Relaxed structures from a DFT study of Co on Au's site in Au (Fm-3m)

They can include metastable forms and reference structures, such as a clean host or a free molecule. Learned potentials proposed many of the starting structures, and made any amorphous part.

A periodic cell (Au215Co, net moment 2.1 μB), relaxed in r2SCAN:
216
Lattice="0 12.3734 12.3734 12.3734 0 12.3734 12.3734 12.3734 0" pbc="T T T"
Co 0 0 0
Au 2.025 2.025 0
Au 4.115 4.115 0
Au 6.187 6.187 0
Au 8.258 8.258 0
Au 10.349 10.349 0
Au 2.025 0 2.025
Au 0 2.025 2.025
Au 12.373 10.349 2.025
Au 10.349 12.373 2.025
Au 4.115 2.057 2.057
Au 2.057 4.115 2.057
Au 6.184 4.124 2.061
Au 4.124 6.184 2.061
Au 8.25 6.19 2.061
Au 6.19 8.25 2.061
Au 10.316 8.259 2.057
Au 8.259 10.316 2.057
Au 4.115 0 4.115
Au 2.057 2.057 4.115
Au 6.184 2.061 4.124
Au 0 4.115 4.115
Au 4.122 4.122 4.122
Au 8.249 4.125 4.125
Au 2.061 6.184 4.124
Au 6.187 6.187 4.124
Au 10.312 6.19 4.124
Au 4.125 8.249 4.125
Au 8.251 8.251 4.122
Au 12.373 8.258 4.115
Au 6.19 10.312 4.124
Au 10.316 10.316 4.115
Au 14.431 10.316 4.115
Au 8.258 12.373 4.115
Au 12.373 12.373 4.129
Au 10.316 14.431 4.115
Au 6.187 0 6.187
Au 4.124 2.061 6.184
Au 8.25 2.061 6.19
Au 2.061 4.124 6.184
Au 6.187 4.124 6.187
Au 10.312 4.124 6.19
Au 0 6.187 6.187
Au 4.124 6.187 6.187
Au 8.25 6.187 6.187
Au 12.373 6.187 6.187
Au 2.061 8.25 6.19
Au 6.187 8.25 6.187
Au 10.312 8.25 6.184
Au 14.435 8.25 6.184
Au 4.124 10.312 6.19
Au 8.25 10.312 6.184
Au 12.373 10.31 6.185
Au 16.497 10.312 6.184
Au 6.187 12.373 6.187
Au 10.31 12.373 6.185
Au 14.437 12.373 6.185
Au 8.25 14.435 6.184
Au 12.373 14.437 6.185
Au 10.312 16.497 6.184
Au 6.19 2.061 8.25
Au 4.125 4.125 8.249
Au 2.061 6.19 8.25
Au 6.187 6.187 8.25
Au 10.312 6.184 8.25
Au 14.435 6.184 8.25
Au 8.249 8.249 8.249
Au 12.373 8.248 8.248
Au 16.498 8.249 8.249
Au 6.184 10.312 8.25
Au 10.311 10.311 8.248
Au 14.436 10.311 8.248
Au 18.563 10.312 8.25
Au 8.248 12.373 8.248
Au 12.373 12.373 8.248
Au 16.499 12.373 8.248
Au 6.184 14.435 8.25
Au 10.311 14.436 8.248
Au 14.436 14.436 8.248
Au 8.249 16.498 8.249
Au 12.373 16.499 8.248
Au 10.312 18.563 8.25
Au 8.258 0 8.258
Au 10.316 2.057 8.259
Au 8.251 4.122 8.251
Au 12.373 4.115 8.258
Au 0 8.258 8.258
Au 4.122 8.251 8.251
Au 2.057 10.316 8.259
Au 4.115 12.373 8.258
Au 10.349 0 10.349
Au 12.373 2.025 10.349
Au 8.259 2.057 10.316
Au 6.19 4.124 10.312
Au 10.316 4.115 10.316
Au 14.431 4.115 10.316
Au 4.124 6.19 10.312
Au 8.25 6.184 10.312
Au 12.373 6.185 10.31
Au 16.497 6.184 10.312
Au 6.184 8.25 10.312
Au 10.311 8.248 10.311
Au 14.436 8.248 10.311
Au 18.563 8.25 10.312
Au 2.057 8.259 10.316
Au 0 10.349 10.349
Au 4.115 10.316 10.316
Au 8.248 10.311 10.311
Au 12.373 10.311 10.311
Au 16.499 10.311 10.311
Au 20.632 10.316 10.316
Au 2.025 12.373 10.349
Au 6.185 12.373 10.31
Au 10.311 12.373 10.311
Au 14.436 12.373 10.311
Au 18.562 12.373 10.31
Au 4.115 14.431 10.316
Au 8.248 14.436 10.311
Au 12.373 14.436 10.311
Au 16.499 14.436 10.311
Au 6.184 16.497 10.312
Au 10.311 16.499 10.311
Au 14.436 16.499 10.311
Au 8.25 18.563 10.312
Au 12.373 18.562 10.31
Au 10.316 20.632 10.316
Au 10.349 2.025 12.373
Au 8.258 4.115 12.373
Au 12.373 4.129 12.373
Au 6.187 6.187 12.373
Au 10.31 6.185 12.373
Au 14.437 6.185 12.373
Au 8.248 8.248 12.373
Au 12.373 8.248 12.373
Au 16.499 8.248 12.373
Au 4.115 8.258 12.373
Au 2.025 10.349 12.373
Au 6.185 10.31 12.373
Au 10.311 10.311 12.373
Au 14.436 10.311 12.373
Au 18.562 10.31 12.373
Au 4.129 12.373 12.373
Au 8.248 12.373 12.373
Au 12.373 12.373 12.373
Au 16.499 12.373 12.373
Au 20.618 12.373 12.373
Au 6.185 14.437 12.373
Au 10.311 14.436 12.373
Au 14.436 14.436 12.373
Au 18.562 14.437 12.373
Au 8.248 16.499 12.373
Au 12.373 16.499 12.373
Au 16.499 16.499 12.373
Au 10.31 18.562 12.373
Au 14.437 18.562 12.373
Au 12.373 20.618 12.373
Au 10.316 4.115 14.431
Au 8.25 6.184 14.435
Au 12.373 6.185 14.437
Au 6.184 8.25 14.435
Au 10.311 8.248 14.436
Au 14.436 8.248 14.436
Au 4.115 10.316 14.431
Au 8.248 10.311 14.436
Au 12.373 10.311 14.436
Au 16.499 10.311 14.436
Au 6.185 12.373 14.437
Au 10.311 12.373 14.436
Au 14.436 12.373 14.436
Au 18.562 12.373 14.437
Au 8.248 14.436 14.436
Au 12.373 14.436 14.436
Au 16.499 14.436 14.436
Au 20.632 14.431 14.431
Au 10.311 16.499 14.436
Au 14.436 16.499 14.436
Au 18.563 16.497 14.435
Au 12.373 18.562 14.437
Au 16.497 18.563 14.435
Au 14.431 20.632 14.431
Au 10.312 6.184 16.497
Au 8.249 8.249 16.498
Au 12.373 8.248 16.499
Au 6.184 10.312 16.497
Au 10.311 10.311 16.499
Au 14.436 10.311 16.499
Au 8.248 12.373 16.499
Au 12.373 12.373 16.499
Au 16.499 12.373 16.499
Au 10.311 14.436 16.499
Au 14.436 14.436 16.499
Au 18.563 14.435 16.497
Au 12.373 16.499 16.499
Au 16.498 16.498 16.498
Au 20.625 16.496 16.496
Au 14.435 18.563 16.497
Au 18.56 18.56 16.497
Au 16.496 20.625 16.496
Au 10.312 8.25 18.563
Au 8.25 10.312 18.563
Au 12.373 10.31 18.562
Au 10.31 12.373 18.562
Au 14.437 12.373 18.562
Au 12.373 14.437 18.562
Au 16.497 14.435 18.563
Au 14.435 16.497 18.563
Au 18.56 16.497 18.56
Au 16.497 18.56 18.56
Au 20.623 18.56 18.56
Au 18.56 20.623 18.56
Au 10.316 10.316 20.632
Au 12.373 12.373 20.618
Au 14.431 14.431 20.632
Au 16.496 16.496 20.625
Au 18.56 18.56 20.623
Au 20.625 20.625 20.625
